Relaxed structures: Fm-3m Tl2PtCl6(110) on Cmce KO(010)

2 cells of Tl2PtCl6(110) on 3 of KO(010), with [1-10] along [100]; the film is strained by −0.6% and −2.8% in the plane and +1.5% along its normal. The learned potential PET-MAD placed the film on the substrate, for up to three pairs of terminations. DFT then relaxed up to 6 Å on each side of the interface, with the rest of the substrate held and the rest of the film rigid, and the same atoms of each slab alone.

The interface (72 Cl, 72 K, 72 O, 12 Pt and 24 Tl atoms), relaxed in r2SCAN+rVV10:
252
Lattice="0 6.6636 0 -19.2705 0 0 0 0 56" pbc="T T F"
K -14.455 1.672 6.872
K -8.032 1.672 6.872
K -1.608 1.672 6.872
K -14.46 5.008 6.872
K -8.037 5.008 6.872
K -1.613 5.008 6.872
O -18.964 0.004 7.232
O -12.541 0.004 7.232
O -6.117 0.004 7.232
O -16.37 3.335 7.228
O -9.946 3.335 7.228
O -3.523 3.335 7.228
O -13.385 0.002 8.494
O -6.961 0.002 8.494
O -0.538 0.002 8.494
O -15.524 3.333 8.491
O -9.1 3.333 8.491
O -2.677 3.333 8.491
K -17.667 1.67 8.83
K -11.244 1.67 8.83
K -4.82 1.67 8.83
K -17.665 5.006 8.83
K -11.241 5.006 8.83
K -4.818 5.006 8.83
K -14.459 1.672 10.245
K -8.035 1.672 10.245
K -1.612 1.672 10.245
K -14.452 5.002 10.245
K -8.028 5.002 10.245
K -1.605 5.002 10.245
O -16.504 0 10.654
O -10.08 0 10.654
O -3.657 0 10.654
O -18.828 3.333 10.653
O -12.404 3.333 10.653
O -5.981 3.333 10.653
O -15.615 0 11.876
O -9.192 0 11.876
O -2.768 0 11.876
O -13.29 3.332 11.876
O -6.867 3.332 11.876
O -0.443 3.332 11.876
K -17.665 1.666 12.363
K -11.241 1.666 12.363
K -4.818 1.666 12.363
K -17.665 4.998 12.363
K -11.241 4.998 12.363
K -4.818 4.998 12.363
K -14.453 1.666 13.617
K -8.029 1.666 13.617
K -1.606 1.666 13.617
K -14.453 4.998 13.617
K -8.029 4.998 13.617
K -1.606 4.998 13.617
O -18.827 0 14.104
O -12.404 0 14.104
O -5.98 0 14.104
O -16.502 3.332 14.104
O -10.079 3.332 14.104
O -3.655 3.332 14.104
O -13.29 0 15.332
O -6.867 0 15.332
O -0.443 0 15.332
O -15.615 3.332 15.332
O -9.192 3.332 15.332
O -2.768 3.332 15.332
K -17.665 1.666 15.818
K -11.241 1.666 15.818
K -4.818 1.666 15.818
K -17.665 4.998 15.818
K -11.241 4.998 15.818
K -4.818 4.998 15.818
K -14.453 1.666 17.073
K -8.029 1.666 17.073
K -1.606 1.666 17.073
K -14.453 4.998 17.073
K -8.029 4.998 17.073
K -1.606 4.998 17.073
O -16.502 0 17.56
O -10.079 0 17.56
O -3.655 0 17.56
O -18.827 3.332 17.56
O -12.404 3.332 17.56
O -5.98 3.332 17.56
O -15.615 0 18.787
O -9.192 0 18.787
O -2.768 0 18.787
O -13.29 3.332 18.787
O -6.867 3.332 18.787
O -0.443 3.332 18.787
K -17.665 1.666 19.274
K -11.241 1.666 19.274
K -4.818 1.666 19.274
K -17.665 4.998 19.274
K -11.241 4.998 19.274
K -4.818 4.998 19.274
K -14.453 1.666 20.529
K -8.029 1.666 20.529
K -1.606 1.666 20.529
K -14.453 4.998 20.529
K -8.029 4.998 20.529
K -1.606 4.998 20.529
O -18.827 0 21.015
O -12.404 0 21.015
O -5.98 0 21.015
O -16.502 3.332 21.015
O -10.079 3.332 21.015
O -3.655 3.332 21.015
O -6.87 0 22.229
O -15.613 3.324 22.231
O -9.188 3.333 22.227
O -2.762 3.336 22.228
O -13.286 6.661 22.236
O -0.452 6.66 22.228
K -17.653 1.645 22.687
K -4.806 1.667 22.684
K -11.302 1.754 22.713
K -17.724 4.94 22.661
K -4.785 5.039 22.664
K -11.16 5.088 22.694
K -14.465 4.886 24.021
K -7.994 1.557 24.055
K -1.623 1.642 24.086
K -8.113 4.982 24.094
K -1.635 4.982 24.098
K -14.373 1.657 24.162
O -5.871 3.418 24.306
O -16.602 6.56 24.321
O -18.732 3.279 24.448
O -3.807 0.051 24.482
O -10.317 0.251 24.49
O -12.113 3.577 24.498
O -6.715 3.285 25.472
O -15.753 6.591 25.492
O -0.319 3.301 25.637
O -12.895 3.249 25.685
O -9.512 6.576 25.664
O -2.952 6.644 25.67
K -17.662 4.922 26.24
K -4.97 5.096 26.245
K -11.854 5.559 26.215
K -17.726 1.554 26.305
K -4.758 1.778 26.389
K -10.53 2.185 26.381
Cl -6.895 0.18 27.983
Cl -15.832 3.23 28.054
Cl -6.813 3.503 28.296
Cl -16.027 6.572 28.372
Cl -18.509 1.763 29.553
Cl -4.375 1.694 29.665
Pt -6.737 1.721 29.798
Pt -16.17 1.702 29.861
Cl -9.089 1.739 29.884
Cl -13.852 1.652 30.124
Tl -13.924 5.004 30.323
Tl -4.332 5.002 30.331
Tl -18.626 5.105 30.313
Tl -8.972 5.053 30.279
Cl -6.664 0.007 31.427
Cl -16.314 3.434 31.46
Cl -16.386 0.182 31.644
Cl -6.64 3.251 31.591
Cl -1.843 0.028 31.728
Cl -1.814 3.398 31.73
Cl -11.422 0.02 31.756
Cl -11.422 3.393 31.767
Cl -13.807 5.045 33.413
Pt -11.447 5.045 33.417
Cl -9.091 5.044 33.424
Cl -4.196 5.026 33.394
Pt -1.828 5.046 33.403
Cl -18.735 5.067 33.4
Tl -18.676 1.734 33.587
Tl -13.879 1.714 33.558
Tl -9.041 1.708 33.554
Tl -4.259 1.702 33.577
Cl -11.479 0.016 35.073
Cl -1.844 0.016 35.073
Cl -11.447 3.419 35.082
Cl -1.812 3.419 35.082
Cl -16.262 0.08 35.248
Cl -6.627 0.08 35.248
Cl -16.287 3.344 35.246
Cl -6.651 3.344 35.246
Cl -18.606 1.724 36.898
Pt -16.276 1.713 36.903
Cl -13.944 1.695 36.905
Cl -8.971 1.724 36.898
Pt -6.64 1.713 36.903
Cl -4.309 1.695 36.905
Tl -13.849 5.037 36.902
Tl -4.213 5.037 36.902
Tl -18.709 5.053 36.9
Tl -9.073 5.053 36.9
Cl -16.265 0.087 38.564
Cl -6.63 0.087 38.564
Cl -16.297 3.348 38.555
Cl -6.662 3.348 38.555
Cl -11.469 0.013 38.728
Cl -1.834 0.013 38.728
Cl -11.445 3.412 38.73
Cl -1.81 3.412 38.73
Tl -18.666 1.705 40.384
Tl -13.891 1.721 40.381
Tl -9.031 1.705 40.384
Tl -4.256 1.721 40.381
Cl -18.761 5.027 40.386
Pt -11.458 5.044 40.384
Cl -9.126 5.027 40.386
Pt -1.823 5.044 40.384
Cl -13.789 5.056 40.379
Cl -4.153 5.056 40.379
Cl -11.479 0.016 42.036
Cl -1.844 0.016 42.036
Cl -11.447 3.419 42.045
Cl -1.812 3.419 42.045
Cl -16.262 0.08 42.211
Cl -6.627 0.08 42.211
Cl -16.287 3.344 42.209
Cl -6.651 3.344 42.209
Cl -18.608 1.7 43.869
Pt -16.278 1.714 43.873
Cl -13.947 1.719 43.879
Cl -8.972 1.7 43.869
Pt -6.643 1.714 43.873
Cl -4.312 1.719 43.879
Tl -18.715 5.045 43.877
Tl -13.838 5.046 43.879
Tl -9.08 5.045 43.877
Tl -4.203 5.046 43.879
Cl -16.276 0.081 45.534
Cl -6.641 0.081 45.534
Cl -16.291 3.346 45.536
Cl -6.655 3.346 45.536
Cl -11.459 0.015 45.722
Cl -1.824 0.015 45.722
Cl -11.454 3.406 45.721
Cl -1.818 3.406 45.721
Tl -18.787 1.712 47.303
Tl -13.768 1.72 47.29
Tl -9.152 1.712 47.303
Tl -4.132 1.72 47.29
Cl -18.763 5.042 47.391
Cl -13.797 5.043 47.372
Pt -11.463 5.043 47.399
Cl -9.128 5.042 47.391
Cl -4.162 5.043 47.372
Pt -1.827 5.043 47.399
Cl -11.477 0.025 49.028
Cl -1.842 0.025 49.028
Cl -11.472 3.393 49.024
Cl -1.837 3.393 49.024

The strained slab of Fm-3m Tl2PtCl6(110) alone (72 Cl, 12 Pt and 24 Tl atoms), relaxed in r2SCAN+rVV10:
108
Lattice="0 6.6636 0 -19.2705 0 0 0 0 34.56" pbc="T T F"
Cl -16.286 0.059 6.939
Cl -6.651 0.06 6.939
Cl -16.289 3.356 6.936
Cl -6.654 3.356 6.936
Cl -18.613 1.707 8.582
Pt -16.284 1.709 8.554
Cl -13.954 1.711 8.574
Cl -8.978 1.707 8.582
Pt -6.649 1.709 8.555
Cl -4.319 1.711 8.574
Tl -18.528 5.044 8.681
Tl -14.04 5.042 8.679
Tl -8.893 5.044 8.681
Tl -4.405 5.042 8.679
Cl -16.279 0.079 10.236
Cl -6.644 0.079 10.236
Cl -16.283 3.342 10.234
Cl -6.649 3.342 10.234
Cl -11.474 0.003 10.392
Cl -1.839 0.003 10.392
Cl -11.458 3.413 10.399
Cl -1.823 3.413 10.399
Tl -18.673 1.714 12.042
Tl -13.891 1.709 12.041
Tl -9.037 1.714 12.042
Tl -4.256 1.709 12.041
Cl -13.789 5.031 12.053
Pt -11.466 5.044 12.053
Cl -4.154 5.031 12.053
Pt -1.831 5.044 12.053
Cl -18.777 5.055 12.056
Cl -9.142 5.055 12.056
Cl -11.483 0.015 13.709
Cl -1.847 0.015 13.709
Cl -11.45 3.418 13.718
Cl -1.815 3.418 13.718
Cl -16.266 0.078 13.884
Cl -6.63 0.078 13.884
Cl -16.29 3.343 13.882
Cl -6.655 3.343 13.882
Cl -18.61 1.722 15.534
Pt -16.279 1.711 15.538
Cl -13.947 1.694 15.54
Cl -8.974 1.722 15.534
Pt -6.644 1.711 15.538
Cl -4.312 1.694 15.54
Tl -13.852 5.035 15.538
Tl -4.217 5.035 15.538
Tl -18.712 5.051 15.536
Tl -9.077 5.051 15.536
Cl -16.268 0.086 17.199
Cl -6.633 0.086 17.199
Cl -16.3 3.346 17.191
Cl -6.665 3.346 17.191
Cl -11.472 0.011 17.363
Cl -1.837 0.011 17.363
Cl -11.448 3.41 17.365
Cl -1.813 3.41 17.365
Tl -18.67 1.704 19.02
Tl -13.894 1.719 19.017
Tl -9.034 1.704 19.02
Tl -4.259 1.719 19.017
Cl -18.765 5.026 19.022
Pt -11.461 5.043 19.02
Cl -9.13 5.026 19.022
Pt -1.826 5.043 19.02
Cl -13.792 5.054 19.015
Cl -4.157 5.054 19.015
Cl -11.483 0.015 20.672
Cl -1.847 0.015 20.672
Cl -11.45 3.418 20.681
Cl -1.815 3.418 20.681
Cl -16.266 0.078 20.847
Cl -6.63 0.078 20.847
Cl -16.29 3.343 20.845
Cl -6.655 3.343 20.845
Cl -18.611 1.698 22.505
Pt -16.281 1.712 22.509
Cl -13.95 1.717 22.514
Cl -8.976 1.698 22.505
Pt -6.646 1.712 22.509
Cl -4.315 1.717 22.514
Tl -18.718 5.044 22.512
Tl -13.842 5.044 22.515
Tl -9.083 5.044 22.512
Tl -4.207 5.044 22.515
Cl -16.279 0.079 24.17
Cl -6.644 0.079 24.17
Cl -16.294 3.345 24.172
Cl -6.659 3.345 24.172
Cl -11.463 0.013 24.358
Cl -1.827 0.013 24.358
Cl -11.457 3.404 24.357
Cl -1.822 3.404 24.357
Tl -18.79 1.71 25.939
Tl -13.771 1.719 25.926
Tl -9.155 1.71 25.939
Tl -4.136 1.719 25.926
Cl -18.767 5.041 26.026
Cl -13.8 5.041 26.007
Pt -11.466 5.041 26.035
Cl -9.132 5.041 26.026
Cl -4.165 5.041 26.007
Pt -1.831 5.041 26.035
Cl -11.48 0.024 27.663
Cl -1.845 0.024 27.663
Cl -11.475 3.392 27.66
Cl -1.84 3.392 27.66
